Relaxed surfaces of Rb2Co3Ni6Sn5In6 (R-3m)

Miller indices refer to the conventional cell with roughly a = 5.2 Å, c = 56.9 Å. A slab's termination, or an adsorbate's site, needn't be the most stable one. Unless it was free, the lattice is the bulk crystal's, which may come from another functional.

A (01-15) slab (15 Co, 30 In, 30 Ni, 10 Rb and 25 Sn atoms), relaxed in r2SCAN+rVV10 with the first 32 atoms held:
110
Lattice="5.224 0 0 2.612 20.4074 0 0 0 38.8312" pbc="T T F"
Sn 2.612 14.542 16.682
Ni 3.918 16.76 16.752
Ni 6.53 16.76 16.752
In 5.224 19.084 16.865
Co 2.612 12.049 17.314
Sn 5.224 12.049 17.314
In 5.224 5.015 17.762
Ni 1.306 7.339 17.875
Ni 3.918 7.339 17.875
Sn 2.612 9.556 17.945
In 2.612 18.534 18.269
Rb 2.612 2.489 18.381
Ni 2.612 15.924 18.854
In 5.224 16.084 18.918
Sn 5.224 8.999 19.347
Co 3.918 11.214 19.416
Co 6.53 11.214 19.416
Sn 2.612 13.428 19.485
In 2.612 6.343 19.913
Ni 5.224 6.503 19.977
Rb 5.224 19.938 20.45
In 5.224 3.893 20.562
Sn 5.224 12.871 20.886
Ni 3.918 15.088 20.956
Ni 6.53 15.088 20.956
In 2.612 17.412 21.069
Sn 2.612 10.378 21.518
Co 5.224 10.378 21.518
In 2.612 3.343 21.966
Ni 1.306 5.667 22.079
Ni 3.918 5.667 22.079
Sn 5.224 7.885 22.149
In 2.612 9.276 8.031
Co 2.612 15.34 8.985
Sn 5.224 15.352 8.973
In 5.224 8.533 9.168
Sn 2.612 12.923 9.292
Rb 2.612 5.971 9.5
Ni 3.912 10.768 9.636
Ni 6.536 10.768 9.636
In 5.224 19.272 10.46
Ni 2.612 19.374 10.641
Sn 5.224 12.48 10.923
Sn 2.612 16.928 10.875
Rb 2.612 2.268 10.976
Co 3.85 14.605 11.042
Co 6.598 14.605 11.042
In 2.612 9.697 11.565
Ni 5.224 9.907 11.59
In 5.224 7.308 11.998
Sn 5.224 16.229 12.454
Ni 3.923 18.428 12.605
Ni 6.525 18.428 12.605
In 5.224 0.397 12.687
Sn 2.612 13.736 13.134
Co 5.224 13.749 13.127
In 2.612 6.709 13.466
Ni 1.293 9.007 13.678
Ni 3.931 9.007 13.678
Sn 5.224 11.254 13.732
Rb 5.224 4.125 13.977
In 5.224 20.244 14.066
Ni 5.224 17.597 14.668
In 2.612 17.757 14.732
Sn 2.612 10.671 15.143
Co 3.92 12.889 15.218
Co 6.528 12.889 15.218
Sn 5.224 15.11 15.279
In 5.224 7.997 15.707
Ni 2.612 8.159 15.767
Rb 5.224 1.255 16.24
In 2.612 5.571 16.319
In 5.224 16.858 22.522
Rb 5.224 0.785 22.635
Ni 5.224 14.266 23.067
In 2.612 14.425 23.134
Sn 2.612 7.308 23.56
Co 1.321 9.548 23.596
Co 3.903 9.548 23.596
Sn 5.224 11.762 23.686
In 5.224 4.682 24.108
Ni 2.612 4.831 24.178
In 2.612 2.189 24.808
Rb 2.612 18.328 24.912
Sn 2.612 11.168 25.116
Ni 3.908 13.405 25.171
Ni 6.54 13.405 25.171
In 5.224 15.709 25.359
Sn 5.224 8.716 25.596
Co 2.612 8.67 25.709
In 5.224 1.643 26.243
Ni 1.302 4.009 26.235
Ni 3.922 4.009 26.235
Sn 2.612 6.183 26.421
In 2.612 15.108 26.827
Ni 2.612 12.498 27.272
In 5.224 12.701 27.292
Co 1.181 7.877 27.644
Co 4.043 7.877 27.644
Sn 2.612 9.926 27.944
Sn 5.224 5.629 27.997
Rb 5.224 20.325 28.079
Ni 5.224 3.198 28.226
In 2.612 3.325 28.435
Ni 3.924 11.638 29.239
Ni 6.524 11.638 29.239
Sn 5.224 9.447 29.303
Rb 5.224 16.461 29.273
In 2.612 13.897 29.658
In 5.224 13.161 30.813

A (11-20) slab (12 Co, 24 In, 24 Ni, 8 Rb and 20 Sn atoms), relaxed in r2SCAN+rVV10 with the first 38 atoms held:
88
Lattice="9.0483 0 0 3.0161 18.9633 0 0 0 26.3488" pbc="T T F"
Sn 0 0 11.868
Co 4.524 0 11.868
Sn 3.016 2.083 11.868
Sn 6.032 2.083 11.868
Ni 4.525 4.17 11.868
In 9.048 4.342 11.868
In 3.016 6.371 11.868
In 6.032 6.379 11.868
Rb 9.048 8.49 11.868
Rb 3.016 10.474 11.868
In 6.032 12.584 11.868
In 9.048 12.592 11.868
In 3.016 14.621 11.868
Ni 7.54 14.794 11.868
Sn 6.032 16.88 11.868
Sn 9.048 16.88 11.868
Co 2.262 0 13.174
Co 6.786 0 13.174
Ni 2.262 4.17 13.175
Ni 6.786 4.17 13.174
Ni 5.278 14.794 13.174
Ni 9.803 14.794 13.175
Co 0 0 14.48
Sn 4.524 0 14.48
Sn 1.508 2.083 14.48
Sn 7.54 2.083 14.48
Ni 9.049 4.17 14.48
In 4.524 4.342 14.48
In 1.508 6.379 14.48
In 7.54 6.371 14.48
Rb 4.524 8.49 14.48
Rb 7.54 10.474 14.48
In 4.524 12.592 14.48
In 10.556 12.584 14.48
In 7.54 14.621 14.48
Ni 3.016 14.794 14.48
Sn 4.524 16.88 14.48
Sn 10.556 16.88 14.48
Ni 6.709 4.15 8.292
Ni 9.751 14.774 8.311
Co 2.391 0.01 8.366
Rb 4.22 8.29 8.503
Rb 7.736 10.668 8.484
Sn 1.553 2.218 9.034
Sn 4.607 16.753 9.027
Sn 7.52 1.949 9.092
In 7.429 6.425 9.121
Sn 10.568 16.982 9.106
In 4.427 4.283 9.248
In 10.655 12.593 9.212
In 4.583 12.75 9.161
Sn 4.62 0.001 9.291
In 1.347 6.195 9.292
In 7.454 14.63 9.251
Ni 8.933 4.104 9.361
Ni 2.976 14.846 9.368
Co 3.119 18.959 9.382
Co 9.821 18.955 10.523
Co 2.246 0.001 10.587
Ni 2.258 4.139 10.567
Ni 6.772 4.155 10.622
Ni 5.277 14.822 10.573
Ni 9.793 14.812 10.624
Ni 2.248 4.155 15.727
Ni 5.269 14.812 15.725
Co 6.77 0.001 15.762
Ni 6.782 4.139 15.782
Ni 9.802 14.822 15.775
Co 5.297 18.955 15.825
Ni 4.409 4.104 16.987
Ni 7.501 14.846 16.981
Co 7.643 18.959 16.967
Sn 0.096 0.001 17.058
In 8.951 4.283 17.101
In 5.871 6.195 17.057
In 6.131 12.593 17.137
In 2.93 14.63 17.098
In 2.905 6.425 17.228
In 9.107 12.75 17.187
Sn 6.044 16.982 17.243
Sn 2.996 1.949 17.257
Sn 6.078 2.218 17.315
Sn 9.131 16.753 17.321
Rb 8.744 8.29 17.846
Rb 3.212 10.668 17.864
Co 6.915 0.01 17.983
Ni 5.227 14.774 18.038
Ni 2.185 4.15 18.057

A (10-14) slab (9 Co, 18 In, 18 Ni, 6 Rb and 15 Sn atoms), relaxed in r2SCAN+rVV10 with the first 26 atoms held:
66
Lattice="5.224 0 0 0 19.8996 0 0 0 29.8221" pbc="T T F"
In 2.612 3.786 12.261
Sn 0 17.157 12.755
Co 2.612 17.157 12.755
In 2.612 10.628 13.25
Ni 1.306 1.917 13.647
Ni 3.918 1.917 13.647
Sn 2.612 19.599 13.561
In 0 4.25 13.696
Ni 2.612 13.183 14.02
In 0 13.019 14.072
Rb 2.612 6.719 14.493
Sn 2.612 15.629 14.824
Co 1.306 17.842 14.911
Co 3.918 17.842 14.911
Sn 0 0.157 14.998
Rb 0 9.066 15.329
Ni 0 2.602 15.802
In 2.612 2.767 15.75
In 2.612 11.535 16.126
Ni 1.306 13.869 16.175
Ni 3.918 13.869 16.175
Sn 0 16.086 16.261
In 0 5.157 16.573
Co 0 18.528 17.067
Sn 2.612 18.528 17.067
In 0 12 17.561
In 0 2.34 8.182
Sn 0 18.249 9.242
Rb 2.612 8.736 9.296
In 2.612 2.894 9.354
Ni 1.303 0.543 9.459
Ni 3.921 0.543 9.459
In 2.612 12.068 9.669
Ni 0 11.866 9.853
Rb 0 5.572 10.272
Sn 0 14.278 10.284
Sn 2.612 18.606 10.623
Co 1.214 16.502 10.703
Co 4.01 16.502 10.703
Ni 2.612 1.204 11.5
In 0 1.404 11.492
In 0 10.113 11.675
Ni 1.299 12.515 11.905
Ni 3.925 12.515 11.905
Sn 2.612 14.719 11.88
Sn 0 1.052 17.907
Ni 1.309 3.264 17.921
Ni 3.915 3.264 17.921
In 2.612 5.688 18.081
In 2.612 14.368 18.323
Ni 0 14.568 18.31
Sn 0 17.066 19.17
Co 1.367 19.207 19.21
Co 3.857 19.207 19.21
Sn 2.612 1.614 19.535
Rb 2.612 10.265 19.572
Ni 2.612 4.037 19.963
In 0 3.838 20.127
Ni 1.305 15.234 20.341
Ni 3.919 15.234 20.341
Rb 0 7.17 20.412
In 0 12.893 20.482
Sn 2.612 17.377 20.806
Sn 0 19.793 21.329
Co 2.612 19.773 21.303
In 2.612 13.462 21.649

A (02-21) slab (15 Co, 30 In, 30 Ni, 10 Rb and 25 Sn atoms), relaxed in r2SCAN+rVV10 with the first 52 atoms held:
110
Lattice="5.224 0 0 -2.612 37.9566 0 0 0 29.2965" pbc="T T F"
Ni 1.306 14.632 12.305
Ni 3.918 14.632 12.305
In 0 33.438 12.298
Ni 2.612 33.61 12.305
Co 1.306 18.799 12.471
Co 3.918 18.799 12.471
Sn 0 37.777 12.471
Co 2.612 37.777 12.471
Ni 0 3.987 12.636
In 2.612 4.159 12.643
Ni -1.306 22.965 12.636
Ni 1.306 22.965 12.636
Rb 2.612 8.303 12.808
In 2.612 12.403 12.971
Sn 2.612 16.687 13.141
Sn 2.612 20.85 13.307
In 2.612 25.143 13.477
In 2.612 31.343 13.724
Sn 2.612 35.635 13.895
Sn 0 1.842 14.06
In 0 6.126 14.231
Rb 0 10.226 14.394
In 0 14.37 14.558
Ni 2.612 14.542 14.566
Ni -1.306 33.52 14.565
Ni 1.306 33.52 14.565
Sn 0 18.709 14.731
Co 2.612 18.709 14.731
Co -1.306 37.687 14.731
Co 1.306 37.687 14.731
Ni 1.306 3.897 14.897
Ni 3.918 3.897 14.897
Ni 2.612 22.875 14.896
In 0 23.048 14.903
Rb 0 27.192 15.068
In 0 31.291 15.231
Sn 0 35.576 15.402
Sn 2.612 1.782 15.567
In 2.612 6.074 15.738
In 2.612 12.275 15.984
Sn 2.612 16.567 16.155
Sn 2.612 20.73 16.32
In 2.612 25.015 16.491
Rb 2.612 29.114 16.654
Ni 1.306 14.452 16.825
Ni 3.918 14.452 16.825
In 2.612 33.258 16.819
Ni 0 33.431 16.826
Co 1.306 18.619 16.991
Co 3.918 18.619 16.991
Co 0 37.597 16.991
Sn 2.612 37.597 16.991
Sn 2.612 37.933 8.044
Co 0 37.93 8.076
Sn 0 35.694 9.105
Sn 2.612 2.129 9.266
In 0 31.705 9.263
Rb 2.612 26.592 9.413
In 2.612 6.086 9.783
Ni -1.302 33.742 10.142
Ni 1.302 33.742 10.142
Co -1.234 37.851 10.229
Co 1.234 37.851 10.229
Co 0 18.811 10.315
Sn 2.612 18.818 10.25
In 2.612 23.117 10.357
Ni 1.312 3.984 10.47
Ni 3.912 3.984 10.47
Ni 0 23.165 10.492
In 2.612 31.471 10.611
Sn 2.612 35.802 10.82
Sn 0 1.892 10.976
In 0 6.214 11.122
Sn 0 16.639 11.428
In 0 12.579 11.545
Sn 0 20.934 11.568
In 0 25.24 11.885
Rb 0 29.14 11.983
In 0 3.989 17.115
Ni -1.3 22.773 17.11
Ni 1.3 22.773 17.11
Ni 2.612 3.785 17.172
Rb 0 8.307 17.493
In 0 12.213 17.62
Sn 0 16.591 17.863
Sn 0 20.585 18.003
In 0 24.981 18.036
In 0 31.174 18.309
Sn 0 35.474 18.483
Sn 2.612 1.601 18.664
In 2.612 5.957 18.826
Ni 0 14.367 18.934
Ni -1.316 33.354 19.048
Ni 1.316 33.354 19.048
In 2.612 14.447 19.113
Co -1.395 37.503 19.144
Co 1.395 37.503 19.144
Ni 0 22.751 19.218
Ni 1.296 3.674 19.306
Ni 3.928 3.674 19.306
In 2.612 22.791 19.396
In 2.612 31.09 19.88
Rb 2.612 10.966 20.032
Sn 0 1.61 20.095
Rb 2.612 26.573 20.069
Sn 2.612 35.478 20.146
In 0 5.715 20.169
Ni 2.612 33.257 21.189
In 0 33.466 21.331
Rb 0 30.228 22.384

A (02-21) slab (15 Co, 30 In, 30 Ni, 10 Rb and 25 Sn atoms), relaxed in r2SCAN+rVV10 with the first 32 atoms held:
110
Lattice="5.224 0 0 -2.612 37.9566 0 0 0 26.9549" pbc="T T F"
Rb 2.612 8.303 11.554
In 2.612 12.403 11.717
Sn 2.612 16.687 11.888
Sn 2.612 20.85 12.053
In 2.612 25.143 12.224
In 2.612 31.343 12.471
Sn 2.612 35.635 12.641
Sn 0 1.842 12.807
In 0 6.126 12.977
Rb 0 10.226 13.14
In 0 14.37 13.305
Ni 2.612 14.542 13.312
Ni -1.306 33.52 13.312
Ni 1.306 33.52 13.312
Sn 0 18.709 13.477
Co 2.612 18.709 13.477
Co -1.306 37.687 13.477
Co 1.306 37.687 13.477
Ni 1.306 3.897 13.643
Ni 3.918 3.897 13.643
Ni 2.612 22.875 13.643
In 0 23.048 13.65
Rb 0 27.192 13.815
In 0 31.291 13.978
Sn 0 35.576 14.148
Sn 2.612 1.782 14.314
In 2.612 6.074 14.484
In 2.612 12.275 14.731
Sn 2.612 16.567 14.902
Sn 2.612 20.73 15.067
In 2.612 25.015 15.237
Rb 2.612 29.114 15.4
Rb 2.612 10.66 8.048
In 0 31.683 8.037
Sn 0 35.791 8.135
Rb 2.612 26.618 8.195
Sn 2.612 2.055 8.299
In 2.612 6.167 8.5
In 2.612 14.49 8.793
Ni -1.297 33.73 8.905
Ni 1.297 33.73 8.905
Ni 0 14.544 8.951
Co 0 18.883 9.022
Sn 2.612 18.882 9.023
In 2.612 23.134 9.13
Co -1.192 37.867 9.104
Co 1.192 37.867 9.104
Ni 1.319 4.053 9.23
Ni 3.905 4.053 9.23
Ni 0 23.175 9.27
In 2.612 31.448 9.382
Sn 2.612 35.815 9.553
Sn 0 1.921 9.713
In 0 6.273 9.88
In 0 12.384 10.2
Sn 0 16.715 10.153
Sn 0 20.945 10.338
In 0 25.246 10.657
Rb 0 29.134 10.745
Ni 2.612 33.627 11.038
Ni 1.306 14.635 11.089
Ni 3.918 14.635 11.089
In 0 33.431 11.094
Co -1.266 18.793 11.235
Co 1.266 18.793 11.235
Co 2.612 37.781 11.207
Sn 0 37.776 11.303
Ni 0 3.97 11.369
In 2.612 4.151 11.436
Ni -1.305 22.96 11.418
Ni 1.305 22.96 11.418
Ni 1.305 14.457 15.536
Ni 3.919 14.457 15.536
In 2.612 33.266 15.519
Ni 0 33.447 15.586
Co -1.266 18.624 15.72
Co 1.266 18.624 15.72
Co 0 37.593 15.748
Sn 2.612 37.598 15.652
Ni 2.612 3.791 15.917
In 0 3.986 15.861
Ni -1.306 22.782 15.866
Ni 1.306 22.782 15.866
Rb 0 8.283 16.21
In 0 12.171 16.298
Sn 0 16.472 16.617
Sn 0 20.702 16.802
In 0 25.033 16.755
In 0 31.145 17.075
Sn 0 35.497 17.242
Sn 2.612 1.602 17.402
In 2.612 5.969 17.573
Ni 0 14.242 17.685
Ni -1.319 33.364 17.724
Ni 1.319 33.364 17.724
In 2.612 14.284 17.825
Co 0 18.534 17.933
Sn 2.612 18.536 17.932
Co -1.42 37.507 17.851
Co 1.42 37.507 17.851
Ni 1.297 3.687 18.049
Ni 3.927 3.687 18.049
Ni 0 22.873 18.004
In 2.612 22.928 18.162
In 2.612 31.25 18.455
Sn 2.612 35.362 18.656
Sn 0 1.626 18.82
Rb 2.612 10.8 18.76
In 0 5.735 18.918
Rb 2.612 26.757 18.907

A (20-25) slab (15 Co, 30 In, 30 Ni, 10 Rb and 25 Sn atoms), relaxed in r2SCAN+rVV10 with the first 50 atoms held:
110
Lattice="5.224 0 0 -2.612 38.6689 0 0 0 28.9751" pbc="T T F"
Sn 2.612 18.026 12.054
In 2.612 33.008 12.151
Co 0 0.882 12.387
Sn 2.612 0.882 12.387
Co -1.306 20.217 12.387
Co 1.306 20.217 12.387
In 0 7.425 12.624
Sn 0 22.407 12.721
In 2.612 13.813 12.892
Rb 2.612 28.984 12.95
Ni 1.306 16.127 13.2
Ni 3.918 16.127 13.2
In 0 35.292 13.234
Ni 2.612 35.461 13.201
Sn 0 3.219 13.46
Sn 0 18.321 13.533
Ni 1.306 5.413 13.793
Ni 3.918 5.413 13.793
Ni 0 24.747 13.792
In 2.612 24.917 13.759
Rb 0 31.224 14.043
In 2.612 7.727 14.102
Sn 2.612 37.802 14.273
In 0 14.115 14.369
Co 1.306 1.323 14.606
Co 3.918 1.323 14.606
Co 0 20.658 14.606
Sn 2.612 20.658 14.606
In 0 27.201 14.843
Sn 2.612 3.513 14.939
In 2.612 33.589 15.11
Rb 0 10.091 15.169
Ni 0 16.568 15.419
Ni -1.306 35.902 15.419
Ni 1.306 35.902 15.419
In 2.612 16.399 15.453
Sn 0 22.995 15.679
Sn 0 38.096 15.752
Ni 2.612 5.854 16.011
In 0 6.023 15.978
Ni -1.306 25.189 16.012
Ni 1.306 25.189 16.012
Rb 2.612 12.331 16.261
In 2.612 27.502 16.32
Sn 0 18.909 16.491
In 0 33.89 16.588
Sn 0 1.764 16.825
Co 2.612 1.764 16.825
Co -1.306 21.099 16.825
Co 1.306 21.099 16.825
Sn 0 0.016 8.046
Co 2.612 0.025 8.083
In 2.612 6.39 8.363
Sn 2.612 2.403 8.745
Ni 1.32 4.49 9.503
Ni 3.904 4.49 9.503
In 0 6.811 9.615
Sn 0 36.745 9.6
Co 1.381 0.442 10.188
Co 3.843 0.442 10.188
Sn 0 19.784 10.207
Co 2.612 19.806 10.291
Sn 0 2.556 10.451
Rb 0 12.598 10.537
In 2.612 26.129 10.493
Rb 2.612 9.332 10.752
In 0 32.903 10.754
In 0 15.941 10.911
Sn 2.612 22.15 11.02
Ni 2.612 15.687 11.133
Ni -1.307 35.091 11.071
Ni 1.307 35.091 11.071
Sn 2.612 37.256 11.239
Ni 0 4.949 11.596
In 2.612 5.145 11.603
Ni -1.316 24.267 11.666
Ni 1.316 24.267 11.666
In 0 26.579 11.801
In 2.612 8.321 17.068
In 0 14.725 17.394
Sn 2.612 23.23 17.372
Ni 1.321 17.012 17.601
Ni 3.903 17.012 17.601
In 2.612 36.18 17.619
Ni 0 36.379 17.646
Sn 2.612 4.092 17.982
Sn 2.612 19.341 18.133
Ni 2.612 25.605 18.064
Ni 1.307 6.277 18.183
Ni 3.917 6.277 18.183
In 0 25.333 18.294
Rb 2.612 31.943 18.424
In 0 8.632 18.573
Rb 0 28.677 18.681
Sn 2.612 0.106 18.787
Co 1.204 2.204 18.942
Co 4.02 2.204 18.942
In 2.612 15.001 18.958
Sn 0 4.392 19.606
In 0 34.465 19.581
Ni 2.612 17.431 19.689
Ni -1.31 36.816 19.734
Ni 1.31 36.816 19.734
In 0 17.669 19.785
Sn 0 0.302 20.207
Rb 2.612 10.675 20.175
Ni 0 6.768 20.256
In 2.612 6.851 20.41
In 2.612 34.895 20.819
Rb 0 14.771 21.591
